Relaxed surfaces of Sb2S3 (Pnma)

Miller indices refer to the conventional cell with roughly a = 11.3 Å, b = 3.8 Å, c = 11.2 Å. A slab's termination, or an adsorbate's site, needn't be the most stable one. Unless it was free, the lattice is the bulk crystal's, which may come from another functional.

A (100) slab (12 S and 8 Sb atoms), relaxed in r2SCAN+rVV10:
20
Lattice="3.8417 0 0 0 11.2143 0 0 0 24.7162" pbc="T T F"
S 2.881 3.512 7.143
Sb 0.96 5.169 7.844
S 0.96 0.652 7.929
S 2.881 7.034 8.974
Sb 2.881 1.802 9.083
Sb 0.96 9.243 9.842
S 0.96 4.273 10.105
S 2.881 10.569 10.887
Sb 2.881 6.019 11.213
S 0.96 7.796 11.881
S 2.881 2.189 12.835
Sb 0.96 0.412 13.503
S 0.96 4.962 13.83
S 2.881 9.88 14.611
Sb 2.881 3.636 14.874
Sb 0.96 7.409 15.633
S 0.96 1.427 15.742
S 2.881 6.259 16.787
Sb 2.881 10.776 16.872
S 0.96 9.119 17.573

A (301) slab (36 S and 24 Sb atoms), relaxed in r2SCAN+rVV10:
60
Lattice="3.8417 0 0 0 35.5474 0 0 0 27.3984" pbc="T T F"
S 2.881 0.062 7.607
S 0.96 32.489 7.801
S 2.881 22.093 8.208
Sb 0.96 20.247 8.354
Sb 0.96 1.525 8.764
S 2.881 18.215 8.841
Sb 2.881 33.539 9.017
Sb 0.96 15.645 9.073
S 2.881 14.094 9.553
S 0.96 24.559 9.914
S 2.881 2.966 10.306
Sb 2.881 23.028 10.555
S 0.96 0.012 10.654
S 2.881 10.843 10.818
S 0.96 20.458 10.782
S 0.96 7.861 10.897
Sb 2.881 18.44 11.282
S 0.96 16.54 11.381
Sb 0.96 4.98 11.891
Sb 0.96 12.311 11.964
Sb 2.881 1.412 12.206
Sb 2.881 8.807 12.272
Sb 0.96 26.393 12.38
Sb 0.96 31.112 12.372
S 2.881 32.929 12.54
S 2.881 28.99 12.602
S 2.881 24.894 13.034
S 0.96 2.874 13.344
S 2.881 5.778 13.327
S 2.881 13.69 13.549
S 0.96 10.736 13.85
S 0.96 18.648 14.071
S 2.881 21.552 14.054
S 0.96 35.08 14.364
S 0.96 30.983 14.796
S 0.96 27.045 14.858
Sb 2.881 28.862 15.027
Sb 2.881 33.581 15.018
Sb 0.96 15.619 15.126
Sb 0.96 23.014 15.193
Sb 2.881 12.115 15.434
Sb 2.881 19.446 15.508
S 2.881 7.886 16.017
Sb 0.96 5.987 16.117
S 2.881 16.566 16.502
S 2.881 3.968 16.616
S 0.96 13.583 16.58
S 2.881 24.414 16.744
Sb 0.96 1.399 16.843
S 0.96 21.46 17.093
S 2.881 35.415 17.485
S 0.96 10.333 17.846
Sb 2.881 8.781 18.326
Sb 0.96 26.435 18.382
S 0.96 6.212 18.558
Sb 2.881 22.901 18.634
Sb 2.881 4.179 19.044
S 0.96 2.334 19.191
S 2.881 27.484 19.597
S 0.96 24.364 19.791

A (201) slab (36 S and 24 Sb atoms), relaxed in r2SCAN+rVV10 with the first 38 atoms held:
60
Lattice="3.8417 0 0 0 25.1956 0 0 0 31.9384" pbc="T T F"
Sb 0.96 13.937 11.832
Sb 0.96 18.47 11.878
S 2.881 16.389 12.074
S 2.881 20.326 12.091
S 0.96 6.008 12.249
S 2.881 12.318 12.229
Sb 2.881 24.535 12.336
Sb 0.96 2.872 12.617
S 2.881 8.908 12.695
S 0.96 0.597 13.717
Sb 2.881 6.633 13.795
Sb 0.96 10.166 14.076
S 2.881 3.497 14.162
S 0.96 22.383 14.182
S 0.96 14.375 14.321
S 0.96 18.312 14.338
Sb 2.881 16.231 14.533
Sb 2.881 20.764 14.58
S 0.96 8.264 15.643
S 2.881 11.225 15.878
Sb 0.96 23.92 16.941
Sb 0.96 3.258 16.988
S 2.881 1.176 17.183
S 2.881 5.113 17.2
S 2.881 22.3 17.338
Sb 2.881 9.322 17.445
S 0.96 15.991 17.359
Sb 0.96 12.855 17.726
S 2.881 18.891 17.804
S 0.96 10.58 18.826
Sb 2.881 16.616 18.904
Sb 0.96 20.149 19.185
S 0.96 7.171 19.292
S 2.881 13.48 19.272
S 0.96 3.099 19.447
S 0.96 24.358 19.43
Sb 2.881 1.018 19.643
Sb 2.881 5.551 19.689
S 0.96 20.808 7.322
S 2.881 23.911 7.609
Sb 2.881 21.644 8.691
Sb 0.96 25.179 8.967
S 0.96 23.398 10.61
S 2.881 1.186 10.719
S 0.96 18.235 20.734
S 2.881 21.208 20.907
Sb 0.96 8.576 22.058
Sb 0.96 13.242 22.076
S 2.881 11.19 22.248
S 2.881 15.143 22.298
S 2.881 6.988 22.487
Sb 2.881 19.383 22.551
Sb 0.96 22.94 22.835
S 0.96 20.666 23.888
S 2.881 23.75 24.22
S 0.96 9.164 24.529
S 0.96 13.091 24.523
S 0.96 17.235 24.545
Sb 2.881 10.993 24.68
Sb 2.881 15.615 24.728

A (101) slab (24 S and 16 Sb atoms), relaxed in r2SCAN+rVV10:
40
Lattice="3.8417 0 0 0 16.0479 0 0 0 31.3374" pbc="T T F"
S 0.96 8.915 7.286
S 2.881 11.749 8.558
Sb 2.881 9.256 8.853
S 2.881 15.24 8.966
Sb 0.96 0.788 9.283
Sb 0.96 12.552 10.223
S 2.881 3.138 10.293
Sb 0.96 5.159 10.796
S 0.96 10.309 11.229
S 2.881 6.836 11.585
S 0.96 0.472 11.743
S 2.881 13.083 12.301
Sb 2.881 2.185 12.565
S 0.96 4.209 13.049
Sb 2.881 10.787 13.184
Sb 2.881 6.487 14.102
S 0.96 8.142 14.194
Sb 0.96 14.026 14.551
S 0.96 11.555 14.922
S 0.96 1.104 15.114
S 2.881 14.194 16.223
S 2.881 3.743 16.415
Sb 2.881 1.273 16.787
S 2.881 7.157 17.143
Sb 0.96 8.812 17.235
Sb 0.96 4.511 18.154
S 2.881 11.089 18.289
Sb 0.96 13.114 18.772
S 0.96 2.216 19.037
S 2.881 14.826 19.594
S 0.96 8.462 19.753
S 2.881 4.989 20.109
Sb 2.881 10.14 20.542
S 0.96 12.16 21.044
Sb 2.881 2.746 21.114
Sb 2.881 14.51 22.055
S 0.96 0.059 22.371
Sb 0.96 6.042 22.485
S 0.96 3.55 22.78
S 2.881 6.384 24.052
